Relaxed point defects in NaInGeSe4 (P1)

Each is one defect in a periodic cell, named by the atoms that it adds and removes. Nearby atoms may have rearranged, and its site needn't be the most stable one. Unless it was free, the lattice is the bulk crystal's, which may come from another functional.

One Na vacancy (Ge24In24Na23Se96, charge -1), relaxed in r2SCAN+rVV10:
167
Lattice="-5.6986 -9.9787 -12.5608 -12.9568 3.5267 12.3076 -9.4685 9.7329 -12.3418" pbc="T T T"
Ge -14.969 -0.287 -21.434
Se -14.935 -1.088 -19.225
Se -18.548 1.385 -18.535
Na -21.264 1.087 -17.651
Na -10.042 -5.544 -17.607
Na -13.806 1.095 -17.607
Se -10.258 -2.476 -16.521
Se -14.008 4.124 -16.435
In -18.006 1.726 -16.075
In -10.551 1.674 -16.014
Se -13.837 -2.286 -15.892
Se -17.592 4.304 -15.833
Se -15.664 0.862 -15.391
Ge -15.954 -1.478 -15.296
Ge -12.242 5.064 -15.151
Se -8.562 -5.802 -14.449
Se -19.776 0.817 -14.449
Se -12.312 0.761 -14.374
Na -11.788 -2.026 -13.861
Na -15.562 4.584 -13.799
Se -16.568 -1.849 -13.013
Se -20.329 4.739 -12.953
Se -9.045 -1.945 -12.94
Se -12.831 4.689 -12.862
In -26.768 2.509 -12.605
In -7.966 -4.294 -12.486
In -19.3 2.389 -12.517
In -11.811 2.331 -12.447
Se -12.975 -3.974 -12.055
Se -24.182 2.611 -12.08
Se -16.729 2.61 -12
Se -9.24 2.542 -11.927
Na -11.766 -6.439 -11.223
Na -22.96 0.192 -11.228
Na -15.49 0.157 -11.176
Na -8.017 0.068 -11.086
Na -19.25 6.743 -11.111
Na -11.749 6.709 -11.039
Se -9.137 -5.395 -10.439
Se -12.845 1.209 -10.354
Se -20.315 1.259 -10.424
Se -16.603 7.79 -10.307
Se -9.129 7.797 -10.268
Ge -12.962 -3.358 -9.759
Ge -24.227 3.306 -9.805
Ge -5.459 -3.585 -9.723
Ge -16.723 3.224 -9.704
Se -7.312 -8.498 -9.591
Se -18.505 -1.893 -9.606
Ge -9.244 3.169 -9.636
Se -22.26 4.703 -9.558
Ge -12.984 9.772 -9.586
Se -11.026 -1.95 -9.523
Se -14.79 4.648 -9.464
Se -26.093 4.772 -9.452
Se -7.321 4.602 -9.395
Se -14.851 -1.936 -9.255
Se -7.329 -2.087 -9.244
Se -18.599 4.653 -9.195
Ge -16.743 -3.453 -9.078
Se -11.125 4.596 -9.126
Ge -9.255 -3.525 -9.026
Ge -20.506 3.147 -9.029
Ge -13.021 3.089 -8.95
Se -24.208 1.379 -8.461
Se -12.964 -5.274 -8.421
Se -16.708 1.301 -8.375
Se -5.522 -5.393 -8.25
Se -9.231 1.249 -8.302
Se -12.984 7.847 -8.253
Se -20.467 7.879 -8.323
Se -16.71 -4.245 -6.883
Se -9.229 -4.297 -6.815
Se -12.988 2.3 -6.75
Se -20.482 2.355 -6.829
Se -5.517 2.265 -6.675
Se -16.746 8.879 -6.701
In -11.791 -4.092 -6.361
In -23.055 2.537 -6.391
In -4.362 -4.128 -6.285
In -15.56 2.475 -6.299
In -19.318 9.061 -6.257
Se -20.306 -1.728 -6.232
In -8.088 2.433 -6.23
Se -24.049 4.884 -6.171
In -11.8 9.043 -6.215
Se -12.793 -1.75 -6.145
Se -5.355 -1.778 -6.058
Se -16.578 4.808 -6.079
Se -9.108 4.767 -6.016
Na -15.513 -2.062 -5.287
Na -8.062 -2.112 -5.187
Na -19.294 4.509 -5.189
Na -11.822 4.475 -5.12
Se -12.006 -5.575 -4.186
Se -15.753 0.999 -4.127
Se -8.273 0.953 -4.056
Se -19.5 7.573 -4.082
Se -12.009 7.555 -4.04
In -19.754 -1.377 -3.77
In -12.282 -1.418 -3.671
Se -15.581 -5.379 -3.609
In -4.813 -1.457 -3.6
In -16.049 5.135 -3.611
In -8.561 5.114 -3.557
In -19.777 11.757 -3.582
Se -19.322 1.207 -3.539
Se -11.877 1.166 -3.453
Se -15.627 7.718 -3.404
Se -23.085 7.776 -3.449
Se -4.38 1.118 -3.326
Se -17.407 -2.228 -3.133
Ge -17.689 -4.569 -2.955
Se -9.942 -2.289 -2.989
Se -21.173 4.333 -3.002
Ge -10.244 -4.627 -2.891
Se -2.482 -2.331 -2.897
Ge -21.441 1.987 -2.915
Se -6.226 4.246 -2.858
Se -13.701 4.294 -2.928
Se -17.44 10.869 -2.896
Ge -6.511 1.905 -2.757
Ge -13.996 1.952 -2.824
Ge -17.737 8.533 -2.793
Se -14.072 -2.307 -2.073
Se -6.59 -2.372 -1.981
Se -17.797 4.202 -1.976
Se -21.545 10.867 -1.952
Se -10.334 4.205 -1.934
Na -13.628 -5.079 -1.497
Na -17.367 1.362 -1.394
Na -9.872 1.403 -1.401
Na -13.593 8.008 -1.387
Na -21.066 8.077 -1.423
Na -2.275 1.408 -1.293
Se -18.169 -4.824 -0.654
Se -14.606 1.577 -0.551
Se -7.144 1.535 -0.481
Se -18.332 8.156 -0.509
In -13.645 -0.805 -0.069
In -17.314 5.8 -0.067
In -6.096 -0.81 -0.047
In -9.844 5.779 -0.007
Se -18.377 -0.793 0.343
Se -11.052 -0.562 0.394
Se -14.742 6.039 0.438
Se -3.531 -0.579 0.459
Na -13.525 3.572 1.283
Se -14.734 -1.912 1.975
Se -18.338 4.688 2.034
Se -10.876 4.648 2.076
Ge -11.016 0.067 2.682
Ge -14.737 6.658 2.732
Se -16.563 1.472 2.858
Se -9.073 1.484 2.903
Se -12.884 1.487 3.205
Se -16.618 8.086 3.247
Se -5.418 1.45 3.262
Ge -14.771 -0.052 3.378
Ge -7.305 -0.064 3.441
Ge -18.507 6.573 3.428
Se -14.729 4.741 4.064
Se -14.74 -0.793 5.599
In -13.583 5.918 6.144
Se -10.852 1.665 6.297
Na -13.569 1.381 7.202
Se -13.76 4.434 8.308
